Relaxed structures: SnClBr

One point defect at a time was put into SnClBr: Br-on-Cl antisite; Sn vacancy; Cl interstitial. The perfect cell has 24 atoms. Its lattice was held, and the atoms relaxed.

SnClBr (Pnma), relaxed in r2SCAN+rVV10 (our DFT code):
{"group": "Pnma", "cell": {"a": 8.299, "b": 4.181, "c": 9.818}, "sites": [["Br", "4c", 0.0037, 0.75, 0.3262], ["Cl", "4c", 0.1512, 0.75, 0.945], ["Sn", "4c", 0.1406, 0.25, 0.162]]}

SnClBr (Pnma), relaxed in rVV10 (our DFT code):
{"group": "Pnma", "cell": {"a": 8.279, "b": 4.239, "c": 9.804}, "sites": [["Br", "4c", 0.0032, 0.75, 0.3297], ["Cl", "4c", 0.1546, 0.75, 0.9454], ["Sn", "4c", 0.1526, 0.25, 0.162]]}

SnClBr (Pnma), relaxed in LDA (CP2K):
{"group": "Pnma", "cell": {"a": 7.933, "b": 4.139, "c": 9.453}, "sites": [["Br", "4c", 0.0085, 0.75, 0.3294], ["Cl", "4c", 0.1538, 0.75, 0.944], ["Sn", "4c", 0.167, 0.25, 0.1566]]}

A neutral Br-on-Cl antisite in SnClBr (Pnma), 24-atom cell, relaxed in r2SCAN+rVV10 (our DFT code):
24
Lattice="0 -8.3617 0 8.2987 -4.1809 0 0 4.1809 9.8179" pbc="T T T"
Cl 1.265 -5.208 0.558
Cl 1.265 -1.064 0.558
Sn 7.149 -9.385 1.634
Sn 7.149 -5.248 1.634
Br 4.111 -7.317 1.697
Br 4.117 -3.136 1.723
Br 8.271 -3.136 3.225
Sn 2.961 -5.228 3.303
Br 0.023 -3.136 3.267
Sn 2.961 -1.043 3.303
Cl 5.398 -5.239 4.371
Cl 5.398 -1.032 4.371
Cl 2.871 -7.317 5.435
Cl 2.904 -3.136 5.437
Sn 5.294 -7.317 6.433
Sn 5.319 -3.136 6.512
Br 0.063 -5.224 6.604
Br 0.063 -1.047 6.604
Br 4.145 -5.206 8.086
Br 4.145 -1.065 8.086
Sn 1.236 -3.136 8.163
Sn 1.174 1.045 8.258
Br 6.96 -7.317 9.277
Cl 7.043 -3.136 9.278

A neutral Br-on-Cl antisite in SnClBr (Pnma), 24-atom cell, relaxed in rVV10 (our DFT code):
24
Lattice="0 -8.4784 0 8.2788 -4.2392 0 0 4.2392 9.8041" pbc="T T T"
Cl 1.29 -5.29 0.556
Cl 1.29 -1.069 0.556
Sn 7.029 -9.513 1.633
Sn 7.029 -5.324 1.633
Br 4.112 -7.419 1.669
Br 4.099 -3.179 1.688
Sn 2.847 -5.298 3.293
Br 0.021 -3.179 3.296
Br 8.252 -3.179 3.257
Sn 2.847 -1.061 3.293
Cl 5.416 -5.3 4.367
Cl 5.416 -1.058 4.367
Cl 2.837 -7.419 5.425
Cl 2.875 -3.179 5.425
Sn 5.372 -7.419 6.407
Sn 5.414 -3.179 6.501
Br 0.057 -5.303 6.567
Br 0.057 -1.055 6.567
Br 4.133 -5.278 8.107
Br 4.133 -1.081 8.107
Sn 1.347 -3.179 8.16
Sn 1.269 1.06 8.235
Br 6.924 -7.419 9.261
Cl 7 -3.179 9.278

A neutral Br-on-Cl antisite in SnClBr (Pnma), 24-atom cell, relaxed in LDA (CP2K):
24
Lattice="0 -8.278 0 7.9328 -4.139 0 0 4.139 9.4526" pbc="T T T"
Cl 1.23 -5.163 0.544
Cl 1.23 -1.046 0.544
Sn 6.631 -9.286 1.527
Sn 6.631 -5.201 1.527
Br 3.898 -7.243 1.614
Br 3.891 -3.104 1.633
Br 7.87 -3.104 3.138
Br 7.906 -7.243 3.184
Sn 2.619 -5.17 3.225
Sn 2.619 -1.038 3.225
Cl 5.183 -5.166 4.2
Cl 5.183 -1.042 4.2
Cl 2.726 -7.243 5.245
Cl 2.759 -3.104 5.246
Sn 5.253 -7.243 6.117
Sn 5.3 -3.104 6.228
Br 0.092 -5.178 6.33
Br 0.092 -1.03 6.33
Br 4 -5.152 7.817
Br 4 -1.057 7.817
Sn 1.404 -3.104 7.92
Sn 1.322 1.035 7.976
Br 6.642 -7.243 8.913
Cl 6.711 -3.104 8.932

A neutral Sn vacancy in SnClBr (Pnma), 24-atom cell, relaxed in r2SCAN+rVV10 (our DFT code):
23
Lattice="0 -8.3617 0 8.2987 -4.1809 0 0 4.1809 9.8179" pbc="T T T"
Cl 1.255 -5.267 0.65
Cl 1.284 -1.031 0.609
Sn 7.064 -9.192 1.474
Sn 7.081 -5.161 1.459
Br 4.11 -3.223 1.567
Br 4.127 -7.269 1.91
Sn 2.764 -5.021 3.012
Br 8.1 -7.321 3.27
Sn 2.458 -0.648 3.35
Br 0.162 0.933 3.323
Cl 5.363 -4.884 4.67
Cl 5.587 -1.507 4.789
Cl 3.061 -7.409 5.411
Cl 2.449 -3.085 5.427
Sn 4.689 -3.159 6.254
Br 0.199 -5.433 6.781
Br 0.086 -0.91 6.782
Sn 1.841 0.931 7.727
Br 4.349 -4.997 8.007
Br 4.319 -1.37 8.068
Sn 1.124 -3.253 8.356
Cl 6.993 -7.377 9.244
Cl 7.058 -3.133 9.535

A neutral Sn vacancy in SnClBr (Pnma), 24-atom cell, relaxed in rVV10 (our DFT code):
23
Lattice="0 -8.4784 0 8.2788 -4.2392 0 0 4.2392 9.8041" pbc="T T T"
Cl 1.289 -5.325 0.61
Cl 1.312 -1.066 0.599
Sn 6.977 -9.369 1.449
Sn 7.003 -5.251 1.465
Br 4.102 -3.237 1.637
Br 4.171 -7.4 1.869
Sn 2.684 -5.172 3.073
Br 8.086 -7.448 3.31
Sn 2.485 -0.742 3.32
Br 0.136 0.984 3.303
Cl 5.44 -4.974 4.698
Cl 5.567 -1.478 4.746
Cl 3.107 -7.466 5.383
Cl 2.46 -3.152 5.4
Sn 4.747 -3.198 6.269
Br 0.162 -5.487 6.723
Br 0.099 -0.928 6.726
Sn 1.847 0.993 7.744
Br 4.288 -5.07 8.068
Br 4.283 -1.352 8.096
Sn 1.132 -3.258 8.326
Cl 6.904 -7.451 9.245
Cl 7.039 -3.179 9.459

A neutral Sn vacancy in SnClBr (Pnma), 24-atom cell, relaxed in LDA (CP2K):
23
Lattice="0 -8.278 0 7.9328 -4.139 0 0 4.139 9.4526" pbc="T T T"
Cl 1.235 -5.2 0.556
Cl 1.267 -1.055 0.583
Sn 6.624 -9.156 1.338
Sn 6.66 -5.104 1.397
Br 3.91 -3.161 1.6
Br 3.986 -7.227 1.78
Sn 2.496 -5.083 3.034
Br 7.767 -7.292 3.172
Br 0.104 0.99 3.172
Sn 2.421 -0.758 3.265
Cl 5.253 -4.863 4.52
Cl 5.305 -1.405 4.529
Cl 3.021 -7.245 5.2
Cl 2.343 -3.101 5.226
Sn 4.594 -3.119 6.038
Br 0.143 -5.36 6.467
Br 0.123 -0.913 6.465
Sn 1.766 0.979 7.527
Br 4.098 -4.951 7.812
Br 4.094 -1.309 7.822
Sn 1.168 -3.197 8.067
Cl 6.601 -7.281 8.895
Cl 6.775 -3.087 9.052

A neutral Cl interstitial in SnClBr (Pnma), 24-atom cell, spin-polarized, relaxed in r2SCAN+rVV10 (our DFT code):
25
Lattice="0 -8.3617 0 8.2987 -4.1809 0 0 4.1809 9.8179" pbc="T T T"
Cl 1.064 -5.226 0.504
Cl 1.339 -1.045 0.526
Sn 6.97 -9.407 1.451
Br 4.037 -6.851 1.59
Br 4.037 -3.601 1.59
Sn 7.196 -5.226 1.722
Sn 3.747 -1.045 2.316
Br 7.966 -7.573 3.21
Br 7.966 -2.879 3.21
Cl 1.863 -1.045 3.728
Sn 2.707 -5.226 3.816
Cl 5.208 -1.045 4.423
Cl 5.315 -5.226 4.47
Cl 2.849 -7.094 5.733
Cl 2.849 -3.358 5.733
Br 8.246 -9.407 6.608
Sn 5.307 -7.301 6.59
Sn 5.307 -3.151 6.59
Br 8.207 -5.226 6.691
Br 4.054 -1.045 8.08
Sn 1.112 -3.14 8.238
Sn 1.112 1.05 8.238
Br 4.361 -5.226 8.349
Cl 6.994 -7.5 9.32
Cl 6.994 -2.953 9.32

A neutral Cl interstitial in SnClBr (Pnma), 24-atom cell, spin-polarized, relaxed in rVV10 (our DFT code):
25
Lattice="0 -8.4784 0 8.2788 -4.2392 0 0 4.2392 9.8041" pbc="T T T"
Cl 1.121 -5.299 0.486
Cl 1.379 -1.06 0.528
Sn 6.897 -9.538 1.319
Br 4.039 -6.94 1.585
Br 4.039 -3.658 1.585
Sn 7.092 -5.299 1.845
Sn 3.594 -1.06 2.325
Br 7.941 -7.724 3.226
Br 7.941 -2.873 3.226
Sn 2.513 -5.299 3.784
Cl 1.733 -1.06 3.83
Cl 5.191 -1.06 4.441
Cl 5.362 -5.299 4.459
Cl 2.838 -7.188 5.705
Cl 2.838 -3.41 5.705
Br 8.222 -9.538 6.549
Sn 5.401 -7.407 6.554
Sn 5.401 -3.191 6.554
Br 8.184 -5.299 6.678
Br 4.031 -1.06 8.082
Sn 1.228 -3.183 8.212
Sn 1.228 1.063 8.212
Br 4.358 -5.299 8.363
Cl 6.978 -7.638 9.308
Cl 6.978 -2.96 9.308

A neutral Cl interstitial in SnClBr (Pnma), 24-atom cell, spin-polarized, relaxed in LDA (CP2K):
25
Lattice="0 -8.278 0 7.9328 -4.139 0 0 4.139 9.4526" pbc="T T T"
Cl 1.068 -5.174 0.507
Cl 1.311 -1.035 0.511
Sn 6.527 -9.313 1.209
Br 3.823 -6.759 1.526
Br 3.823 -3.588 1.526
Sn 6.721 -5.174 1.754
Sn 3.476 -1.035 2.245
Br 7.553 -7.554 3.111
Br 7.553 -2.794 3.111
Sn 2.288 -5.174 3.649
Cl 1.629 -1.035 3.682
Cl 5.132 -5.174 4.299
Cl 4.991 -1.035 4.337
Cl 2.73 -7.062 5.478
Cl 2.73 -3.286 5.478
Br 7.931 -9.313 6.326
Sn 5.248 -7.22 6.283
Sn 5.248 -3.128 6.283
Br 7.875 -5.174 6.456
Br 3.889 -1.035 7.817
Sn 1.298 -3.099 7.952
Sn 1.298 1.029 7.952
Br 4.145 -5.174 8.062
Cl 6.687 -7.446 8.974
Cl 6.687 -2.902 8.974
